Relaxed structures: Fm-3m Xe(110) on I-42d AgInSe2(110)

2 cells of Xe(110) on 1 of AgInSe2(110), with [1-12] along [1-11]; the film is strained by +0.1% and −3.8% in the plane and +2.8% along its normal. The learned potential PET-MAD placed the film on the substrate, for up to three pairs of terminations. DFT then relaxed up to 6 Å on each side of the interface, with the rest of the substrate held and the rest of the film rigid, and the same atoms of each slab alone.

The interface (Ag11In11Se22Xe18), relaxed in r2SCAN+rVV10:
62
Lattice="7.312 0 0 -2.1758 6.9808 0 0 0 56" pbc="T T F"
Se 2.698 6.185 6.61
Se 0.02 2.693 7.158
In 6.842 0.235 7.74
Ag 2.326 3.939 7.783
Ag 1.826 6.789 8.988
In -1.106 3.61 9.291
Se -0.856 6.192 9.282
Se 3.831 2.529 9.365
Ag 7.294 0.004 11.437
Se 0.095 2.654 11.413
In 2.56 3.462 11.434
Se 2.64 6.073 11.428
In 3.656 0 13.598
Se 3.74 2.599 13.575
Ag -1.088 3.49 13.598
Se -0.976 6.127 13.621
Se 2.68 6.127 15.742
In 0 0 15.765
Se 0.085 2.599 15.788
Ag 2.568 3.49 15.765
Ag 3.656 0 17.932
In -1.088 3.49 17.932
Se -1.003 6.09 17.909
Se 3.768 2.636 17.955
Ag 0 0 20.098
Se 0.112 2.636 20.075
In 2.568 3.49 20.098
Se 2.653 6.09 20.121
Se 3.74 2.599 22.242
In 3.656 0 22.265
Ag -1.088 3.49 22.265
Se -0.976 6.127 22.288
In 0.028 0.007 24.433
Ag 2.551 3.5 24.429
Se 2.691 6.146 24.429
Se 0.053 2.604 24.466
Se -0.889 6.059 26.51
Se 3.727 2.465 26.576
In 6.128 3.469 26.602
Ag 1.787 6.721 26.876
Ag 6.827 0.078 28.123
In 2.246 3.8 28.194
Se 0.011 2.636 28.739
Se 2.583 6.041 29.234
Xe 3.87 2.397 31.071
Xe -0.964 6.002 31.155
Xe 0.189 2.486 33.357
Xe 2.748 5.935 33.414
Xe 3.855 2.457 35.641
Xe -0.899 5.961 35.647
Xe 0.195 2.463 37.86
Xe 2.763 5.953 37.86
Xe 3.851 2.463 40.086
Xe -0.893 5.953 40.086
Xe 0.195 2.463 42.311
Xe 2.763 5.953 42.311
Xe 3.864 2.476 44.586
Xe -0.88 5.966 44.586
Xe 0.191 2.467 46.862
Xe 2.759 5.958 46.862
Xe 3.828 2.447 49.216
Xe -0.916 5.938 49.216

The strained slab of Fm-3m Xe(110) alone (Xe18), relaxed in r2SCAN+rVV10:
18
Lattice="7.312 0 0 -2.1758 6.9808 0 0 0 32" pbc="T T F"
Xe 3.871 2.49 6.868
Xe -0.875 5.973 6.893
Xe 0.204 2.461 9.221
Xe 2.759 5.96 9.223
Xe 3.855 2.454 11.478
Xe -0.895 5.94 11.486
Xe 0.205 2.461 13.775
Xe 2.773 5.952 13.775
Xe 3.861 2.461 16.001
Xe -0.883 5.952 16.001
Xe 0.205 2.461 18.226
Xe 2.773 5.952 18.226
Xe 3.874 2.474 20.501
Xe -0.87 5.965 20.501
Xe 0.2 2.466 22.777
Xe 2.768 5.956 22.777
Xe 3.838 2.446 25.132
Xe -0.906 5.936 25.132
